Relaxed crystal structures

SrZn15S16 (P3m1), relaxed in r2SCANh:
{"group": "P3m1", "cell": {"a": 7.698, "c": 12.733}, "sites": [["Sr", "1a", 0, 0, 0.0219], ["Zn", "3d", 0.4972, 0.5028, -0.0034], ["S", "1a", 0, 0, 0.2356], ["S", "3d", 0.4989, 0.5011, 0.186], ["Zn", "3d", 0.1728, 0.8272, 0.2611], ["Zn", "1c", "2/3", "1/3", 0.2484], ["S", "3d", 0.1699, 0.8301, 0.4447], ["S", "1c", "2/3", "1/3", 0.4341], ["Zn", "1a", 0, 0, 0.4981], ["Zn", "3d", 0.5024, 0.4976, 0.5029], ["S", "1a", 0, 0, 0.685], ["S", "3d", 0.5029, 0.4971, 0.6857], ["Zn", "3d", 0.1685, 0.8315, 0.7422], ["Zn", "1c", "2/3", "1/3", 0.7539], ["S", "3d", 0.1811, 0.8189, 0.9241], ["S", "1c", "2/3", "1/3", 0.9402]]}

SrS (F-43m), relaxed in r2SCANh:
{"group": "F-43m", "cell": {"a": 6.657}, "sites": [["Sr", "4a", 0, 0, 0], ["S", "4c", 0.25, 0.25, 0.25]]}

CaZn15S16 (Pm), relaxed in r2SCANh:
{"group": "Pm", "cell": {"a": 6.652, "b": 15.48, "c": 6.263, "beta": 90.01}, "sites": [["Ca", "1a", -0.0019, 0, -0.0171], ["Zn", "2c", 0.5, 0.133, 0.0009], ["Zn", "2c", -0.0002, 0.2612, 0.001], ["Zn", "2c", 0.499, 0.377, -0.0002], ["Zn", "1b", 0.001, 0.5, 0.001], ["S", "1a", -0.0037, 0, 0.4227], ["S", "2c", 0.4954, 0.1273, 0.3736], ["S", "2c", 0.0003, 0.2534, 0.3733], ["S", "2c", 0.5001, 0.3759, 0.3746], ["S", "1b", 0.0014, 0.5, 0.3744], ["Zn", "1a", 0.3437, 0, 0.5028], ["Zn", "2c", 0.8275, 0.1314, 0.5003], ["Zn", "2c", 0.3322, 0.2524, 0.5], ["Zn", "2c", 0.8331, 0.3768, 0.4993], ["Zn", "1b", 0.3338, 0.5, 0.4997], ["S", "1a", 0.3858, 0, 0.8712], ["S", "2c", 0.8211, 0.1463, 0.8684], ["S", "2c", 0.3285, 0.2545, 0.8743], ["S", "2c", 0.8291, 0.3806, 0.8729], ["S", "1b", 0.3314, 0.5, 0.8744]]}

SrZn15S16 (Pm), relaxed in r2SCANh:
{"group": "Pm", "cell": {"a": 6.662, "b": 15.604, "c": 6.268, "beta": 90.05}, "sites": [["Sr", "1a", -0.005, 0, -0.0256], ["Zn", "2c", 0.4995, 0.1357, 0.0011], ["Zn", "2c", -0.0003, 0.2652, 0.0011], ["Zn", "2c", 0.4987, 0.3777, -0.0008], ["Zn", "1b", 0.0016, 0.5, 0.0012], ["S", "1a", -0.0049, 0, 0.4441], ["S", "2c", 0.493, 0.1279, 0.3731], ["S", "2c", -0.0001, 0.2545, 0.3725], ["S", "2c", 0.4996, 0.3762, 0.3744], ["S", "1b", 0.0014, 0.5, 0.3744], ["Zn", "1a", 0.3477, 0, 0.5049], ["Zn", "2c", 0.8252, 0.1337, 0.5005], ["Zn", "2c", 0.3318, 0.2533, 0.4996], ["Zn", "2c", 0.833, 0.3774, 0.4989], ["Zn", "1b", 0.3339, 0.5, 0.4992], ["S", "1a", 0.4091, 0, 0.8697], ["S", "2c", 0.8151, 0.1549, 0.8648], ["S", "2c", 0.3265, 0.256, 0.8741], ["S", "2c", 0.8279, 0.3828, 0.8721], ["S", "1b", 0.3312, 0.5, 0.8742]]}

SrZn15S16 (Pm), relaxed in PBEsol:
{"group": "Pm", "cell": {"a": 6.616, "b": 15.491, "c": 6.228, "beta": 90.04}, "sites": [["Sr", "1a", -0.0041, 0, -0.0268], ["Zn", "2c", 0.4991, 0.1355, 0.0014], ["Zn", "2c", 0.0002, 0.2652, 0.0013], ["Zn", "2c", 0.4987, 0.3776, -0.0005], ["Zn", "1b", 0.0018, 0.5, 0.0014], ["S", "1a", -0.0051, 0, 0.4424], ["S", "2c", 0.4927, 0.1279, 0.3731], ["S", "2c", -0.0001, 0.2544, 0.3725], ["S", "2c", 0.4996, 0.3762, 0.3744], ["S", "1b", 0.0014, 0.5, 0.3744], ["Zn", "1a", 0.3468, 0, 0.504], ["Zn", "2c", 0.8252, 0.1333, 0.4995], ["Zn", "2c", 0.3319, 0.2532, 0.4997], ["Zn", "2c", 0.8331, 0.3773, 0.4989], ["Zn", "1b", 0.334, 0.5, 0.4994], ["S", "1a", 0.4099, 0, 0.8686], ["S", "2c", 0.815, 0.1548, 0.8641], ["S", "2c", 0.3269, 0.256, 0.874], ["S", "2c", 0.8279, 0.3828, 0.872], ["S", "1b", 0.3314, 0.5, 0.8742]]}

KZn15S15Cl (Pm), relaxed in r2SCANh:
{"group": "Pm", "cell": {"a": 6.662, "b": 15.671, "c": 6.307, "beta": 89.87}, "sites": [["K", "1a", -0.0098, 0, 0.0277], ["Zn", "2c", 0.5006, 0.1342, -0.0021], ["Zn", "2c", -0.0031, 0.2653, -0.0032], ["Zn", "2c", 0.4979, 0.3775, -0.001], ["Zn", "1b", 0.0015, 0.5, 0.0001], ["Cl", "1a", -0.0011, 0, 0.4858], ["S", "2c", 0.4899, 0.1285, 0.3731], ["S", "2c", 0.0002, 0.2573, 0.37], ["S", "2c", 0.4987, 0.3762, 0.3741], ["S", "1b", 0.0022, 0.5, 0.3725], ["Zn", "1a", 0.3788, 0, 0.5251], ["Zn", "2c", 0.8047, 0.1512, 0.5174], ["Zn", "2c", 0.3289, 0.2544, 0.5049], ["Zn", "2c", 0.8318, 0.3795, 0.4996], ["Zn", "1b", 0.3342, 0.5, 0.5002], ["S", "1a", 0.407, 0, 0.8791], ["S", "2c", 0.817, 0.1545, 0.8704], ["S", "2c", 0.3265, 0.2563, 0.876], ["S", "2c", 0.8273, 0.3837, 0.8709], ["S", "1b", 0.3315, 0.5, 0.8738]]}

SrZn15S16 (Pmn21), relaxed in r2SCANh:
{"group": "Pmn2_1", "cell": {"a": 31.191, "b": 6.66, "c": 6.267}, "sites": [["Sr", "2a", 0, 0.822, -0.0265], ["Zn", "4b", 0.068, 0.3298, 0.0011], ["Zn", "4b", 0.134, 0.8297, 0.0008], ["Zn", "4b", 0.189, 0.3304, -0.0011], ["Zn", "4b", 0.2532, 0.8336, 0.0001], ["S", "2a", 0, 0.825, 0.4449], ["S", "4b", 0.0634, 0.3243, 0.3729], ["S", "4b", 0.1272, 0.8311, 0.3723], ["S", "4b", 0.186, 0.3332, 0.3735], ["S", "4b", 0.2496, 0.8355, 0.374], ["Zn", "2a", 0, 0.1774, 0.5058], ["Zn", "4b", 0.067, 0.6557, 0.5011], ["Zn", "4b", 0.1255, 0.1621, 0.5001], ["Zn", "4b", 0.1886, 0.6652, 0.4994], ["S", "2a", 0, 0.2384, 0.8708], ["S", "4b", 0.0783, 0.6458, 0.8652], ["S", "4b", 0.1282, 0.1569, 0.8741], ["S", "4b", 0.1936, 0.6606, 0.8727]]}

BaZn15S16 (P63mc), relaxed in r2SCANh:
{"group": "P6_3mc", "cell": {"a": 15.543, "c": 6.294}, "sites": [["Ba", "2b", "1/3", "2/3", -0.0044], ["Zn", "12d", 0.5942, 0.6677, -0.0009], ["Zn", "6c", 0.5784, 0.4216, 0.0049], ["Zn", "6c", 0.8351, 0.1649, 0.0009], ["Zn", "6c", 0.0828, 0.9172, -0.0011], ["S", "2b", "1/3", "2/3", 0.4767], ["S", "12d", 0.5851, 0.6741, 0.3696], ["S", "6c", 0.5623, 0.4377, 0.3633], ["S", "6c", 0.8342, 0.1658, 0.3744], ["S", "6c", 0.0825, 0.9175, 0.374]]}

SrZn13S14 (P3), relaxed in r2SCANh:
{"group": "P3", "cell": {"a": 10.272, "c": 6.275}, "sites": [["Sr", "1a", 0, 0, -0.019], ["Zn", "3d", 0.2982, 0.8585, -0.0007], ["Zn", "3d", 0.6974, 0.1402, 0.0004], ["S", "1a", 0, 0, 0.4454], ["S", "3d", 0.291, 0.8597, 0.3727], ["S", "3d", 0.7112, 0.143, 0.3731], ["Zn", "3d", 0.1998, 0.2515, 0.5013], ["Zn", "3d", 0.6217, 0.5242, 0.4994], ["Zn", "1b", "1/3", "2/3", 0.4986], ["S", "3d", 0.2269, 0.286, 0.866], ["S", "3d", 0.6343, 0.5329, 0.8734], ["S", "1b", "1/3", "2/3", 0.872]]}

SrZn15S16 (P21), relaxed in r2SCANh:
{"group": "P2_1", "cell": {"a": 16.868, "b": 6.273, "c": 13.434, "beta": 113.46}, "sites": [["Sr", "2a", 0.8123, -0.0152, 0.6994], ["Zn", "2a", 0.8104, -0.002, 0.1975], ["Zn", "2a", 0.9412, 0.0015, 0.0224], ["Zn", "2a", 0.9417, -0.0002, 0.5034], ["Zn", "2a", 0.059, 0.0036, 0.3254], ["Zn", "2a", 0.0714, -0.0002, 0.8254], ["Zn", "2a", 0.1894, -0.0005, 0.639], ["Zn", "2a", 0.1878, 0.003, 0.1236], ["Zn", "2a", 0.3177, -0.0005, 0.949], ["Zn", "2a", 0.3151, 0.0026, 0.4544], ["Zn", "2a", 0.4366, -0.0004, 0.2606], ["Zn", "2a", 0.4387, -0.001, 0.7598], ["Zn", "2a", 0.5544, -0.0013, 0.5675], ["Zn", "2a", 0.5589, 0.0003, 0.0716], ["Zn", "2a", 0.6817, 0, 0.8929], ["Zn", "2a", 0.6826, -0.0006, 0.3728], ["S", "2a", 0.8131, 0.448, 0.7018], ["S", "2a", 0.8053, 0.3728, 0.1937], ["S", "2a", 0.9404, 0.375, 0.0143], ["S", "2a", 0.932, 0.3717, 0.509], ["S", "2a", 0.0386, 0.367, 0.3279], ["S", "2a", 0.0626, 0.3721, 0.8166], ["S", "2a", 0.1877, 0.3747, 0.6357], ["S", "2a", 0.1884, 0.368, 0.101], ["S", "2a", 0.3167, 0.3732, 0.9431], ["S", "2a", 0.3362, 0.3661, 0.4776], ["S", "2a", 0.4369, 0.3749, 0.2617], ["S", "2a", 0.4427, 0.3731, 0.7669], ["S", "2a", 0.5677, 0.3707, 0.577], ["S", "2a", 0.5608, 0.3735, 0.0753], ["S", "2a", 0.6853, 0.3733, 0.8874], ["S", "2a", 0.6868, 0.3728, 0.3825]]}

BaZn15S16 (Pm), relaxed in r2SCANh:
{"group": "Pm", "cell": {"a": 6.66, "b": 15.665, "c": 6.302, "beta": 90.13}, "sites": [["Ba", "1a", -0.007, 0, -0.015], ["Zn", "2c", 0.4992, 0.1376, 0.0015], ["Zn", "2c", -0.0005, 0.268, 0.0018], ["Zn", "2c", 0.4987, 0.378, -0.0008], ["Zn", "1b", 0.0024, 0.5, 0.0022], ["S", "1a", -0.0043, 0, 0.4691], ["S", "2c", 0.492, 0.128, 0.3717], ["S", "2c", -0.0001, 0.2549, 0.3713], ["S", "2c", 0.4995, 0.3763, 0.3737], ["S", "1b", 0.0016, 0.5, 0.374], ["Zn", "1a", 0.3519, 0, 0.5099], ["Zn", "2c", 0.824, 0.1349, 0.5029], ["Zn", "2c", 0.3319, 0.2537, 0.4998], ["Zn", "2c", 0.8334, 0.3776, 0.4994], ["Zn", "1b", 0.3344, 0.5, 0.4995], ["S", "1a", 0.4321, 0, 0.8675], ["S", "2c", 0.8092, 0.1618, 0.8604], ["S", "2c", 0.3246, 0.257, 0.8733], ["S", "2c", 0.8272, 0.3845, 0.8712], ["S", "1b", 0.3312, 0.5, 0.8736]]}

SrZn15TeS15 (Pmn21), relaxed in r2SCANh:
{"group": "Pmn2_1", "cell": {"a": 31.543, "b": 6.692, "c": 6.312}, "sites": [["Sr", "2a", 0, 0.8305, -0.0922], ["Zn", "4b", 0.0685, 0.337, 0.0017], ["Zn", "4b", 0.1353, 0.8336, -0.0001], ["Zn", "4b", 0.1885, 0.3329, -0.0005], ["Zn", "4b", 0.2532, 0.8349, 0.0004], ["Te", "2a", 0, 0.828, 0.4044], ["S", "4b", 0.0661, 0.3257, 0.3719], ["S", "4b", 0.1314, 0.8329, 0.371], ["S", "4b", 0.1867, 0.3329, 0.3735], ["S", "4b", 0.2511, 0.835, 0.3736], ["Zn", "2a", 0, 0.2152, 0.5037], ["Zn", "4b", 0.0743, 0.6498, 0.5007], ["Zn", "4b", 0.1271, 0.1608, 0.5021], ["Zn", "4b", 0.1913, 0.6636, 0.5003], ["S", "2a", 0, 0.2606, 0.8688], ["S", "4b", 0.0802, 0.6508, 0.8656], ["S", "4b", 0.1281, 0.1606, 0.8746], ["S", "4b", 0.1943, 0.6622, 0.8726]]}

SrZn15SeS15 (Pc), relaxed in r2SCANh:
{"group": "Pc", "cell": {"a": 6.275, "b": 31.022, "c": 6.703, "beta": 89.86}, "sites": [["Sr", "2a", -0.0553, 0.0789, -0.0274], ["Zn", "2a", -0.0129, 0.0389, 0.4542], ["Zn", "2a", -0.0008, 0.1683, 0.4933], ["Zn", "2a", 0.0036, 0.2301, 0.0046], ["Zn", "2a", 0.0004, 0.288, 0.5028], ["Zn", "2a", 0.0009, 0.3492, 0.0026], ["Zn", "2a", 0.0004, 0.409, 0.5027], ["Zn", "2a", 0.0005, 0.47, 0.003], ["S", "2a", 0.352, 0.0345, 0.4644], ["S", "2a", 0.4235, 0.0915, -0.0294], ["S", "2a", 0.3688, 0.1614, 0.4827], ["S", "2a", 0.3743, 0.2233, -0.0047], ["S", "2a", 0.3744, 0.2853, 0.5005], ["S", "2a", 0.3749, 0.3468, 0.0032], ["S", "2a", 0.3747, 0.4081, 0.5047], ["S", "2a", 0.3747, 0.4694, 0.0053], ["Zn", "2a", 0.4804, 0.0262, 0.7911], ["Zn", "2a", 0.4917, 0.0989, 0.3204], ["Zn", "2a", 0.49, 0.1613, 0.816], ["Zn", "2a", 0.4988, 0.2244, 0.3259], ["Zn", "2a", 0.5002, 0.2854, 0.8318], ["Zn", "2a", 0.4998, 0.347, 0.3341], ["Zn", "2a", 0.4998, 0.4082, 0.8355], ["Zn", "2a", 0.4999, 0.4694, 0.336], ["S", "2a", 0.8324, 0.0066, 0.7209], ["S", "2a", 0.8558, 0.1046, 0.3724], ["Se", "2a", 0.8748, 0.1677, 0.8325], ["S", "2a", 0.8717, 0.2283, 0.3289], ["S", "2a", 0.8737, 0.2893, 0.8309], ["S", "2a", 0.8742, 0.3485, 0.332], ["S", "2a", 0.8741, 0.4095, 0.8323], ["S", "2a", 0.8742, 0.4695, 0.3328]]}

SrZn15S16 (Pc), relaxed in r2SCANh:
{"group": "Pc", "cell": {"a": 6.263, "b": 30.927, "c": 6.686, "beta": 89.82}, "sites": [["Sr", "2a", -0.0527, 0.0821, -0.0304], ["Zn", "2a", -0.0065, 0.0386, 0.4549], ["Zn", "2a", -0.0002, 0.1681, 0.5059], ["Zn", "2a", 0.0012, 0.2269, 0.0003], ["Zn", "2a", -0.0003, 0.2871, 0.501], ["Zn", "2a", 0.0004, 0.348, 0.0011], ["Zn", "2a", 0, 0.4086, 0.5016], ["Zn", "2a", 0.0001, 0.4696, 0.0018], ["S", "2a", 0.3585, 0.0344, 0.4682], ["S", "2a", 0.4306, 0.0922, -0.026], ["S", "2a", 0.3709, 0.1611, 0.4894], ["S", "2a", 0.3748, 0.2222, -0.0038], ["S", "2a", 0.3743, 0.2848, 0.5005], ["S", "2a", 0.3748, 0.3462, 0.0023], ["S", "2a", 0.3745, 0.4079, 0.5036], ["S", "2a", 0.3745, 0.4692, 0.004], ["Zn", "2a", 0.4872, 0.0263, 0.7953], ["Zn", "2a", 0.4964, 0.0988, 0.325], ["Zn", "2a", 0.5051, 0.1615, 0.8183], ["Zn", "2a", 0.4992, 0.2237, 0.3274], ["Zn", "2a", 0.5, 0.2846, 0.8321], ["Zn", "2a", 0.4994, 0.3466, 0.3336], ["Zn", "2a", 0.4996, 0.4078, 0.8347], ["Zn", "2a", 0.4996, 0.4694, 0.335], ["S", "2a", 0.8401, 0.0077, 0.7264], ["S", "2a", 0.8613, 0.1046, 0.3762], ["S", "2a", 0.874, 0.168, 0.8292], ["S", "2a", 0.8728, 0.2269, 0.3281], ["S", "2a", 0.8742, 0.2876, 0.8308], ["S", "2a", 0.874, 0.3479, 0.3313], ["S", "2a", 0.8741, 0.4088, 0.832], ["S", "2a", 0.8742, 0.4695, 0.3323]]}

SrZn15SeS15 (Pmn21), relaxed in r2SCANh:
{"group": "Pmn2_1", "cell": {"a": 31.348, "b": 6.679, "c": 6.272}, "sites": [["Sr", "2a", 0, 0.8245, -0.0553], ["Zn", "4b", 0.0683, 0.332, 0.0011], ["Zn", "4b", 0.1347, 0.8307, 0.0002], ["Zn", "4b", 0.1888, 0.3309, -0.001], ["Zn", "4b", 0.2532, 0.8337, 0], ["Se", "2a", 0, 0.8268, 0.4314], ["S", "4b", 0.0645, 0.3251, 0.3726], ["S", "4b", 0.1289, 0.8324, 0.3719], ["S", "4b", 0.1863, 0.3337, 0.3737], ["S", "4b", 0.2502, 0.836, 0.374], ["Zn", "2a", 0, 0.1936, 0.5046], ["Zn", "4b", 0.0701, 0.6533, 0.5], ["Zn", "4b", 0.1262, 0.1619, 0.5008], ["Zn", "4b", 0.1897, 0.665, 0.4996], ["S", "2a", 0, 0.2476, 0.8706], ["S", "4b", 0.0794, 0.6467, 0.8655], ["S", "4b", 0.1283, 0.1576, 0.8745], ["S", "4b", 0.194, 0.6605, 0.8729]]}

SrZn15SeS15 (Pmc21), relaxed in r2SCANh:
{"group": "Pmc2_1", "cell": {"a": 31.775, "b": 6.602, "c": 6.265}, "sites": [["Sr", "2a", 0, 0.7719, -0.0492], ["Se", "2a", 0, 0.7534, 0.4422], ["Zn", "4c", 0.0812, 0.3447, 0.0046], ["S", "4c", 0.0852, 0.3325, 0.3707], ["Zn", "4c", 0.1432, 0.8351, 0.0017], ["S", "4c", 0.1396, 0.8342, 0.3738], ["Zn", "4c", 0.2, 0.3332, -0.0004], ["S", "4c", 0.2021, 0.334, 0.3734], ["Zn", "4c", 0.2615, 0.8337, 0.0006], ["S", "4c", 0.2603, 0.8335, 0.3742], ["Zn", "4c", 0.3203, 0.3332, 0], ["S", "4c", 0.3209, 0.3339, 0.3738], ["Zn", "4c", 0.3806, 0.8335, 0.0004], ["S", "4c", 0.3803, 0.8336, 0.374], ["Zn", "4c", 0.4401, 0.3333, 0.0001], ["S", "4c", 0.4403, 0.3338, 0.3739], ["Zn", "2b", 0.5, 0.8334, 0.0003], ["S", "2b", 0.5, 0.8337, 0.374]]}
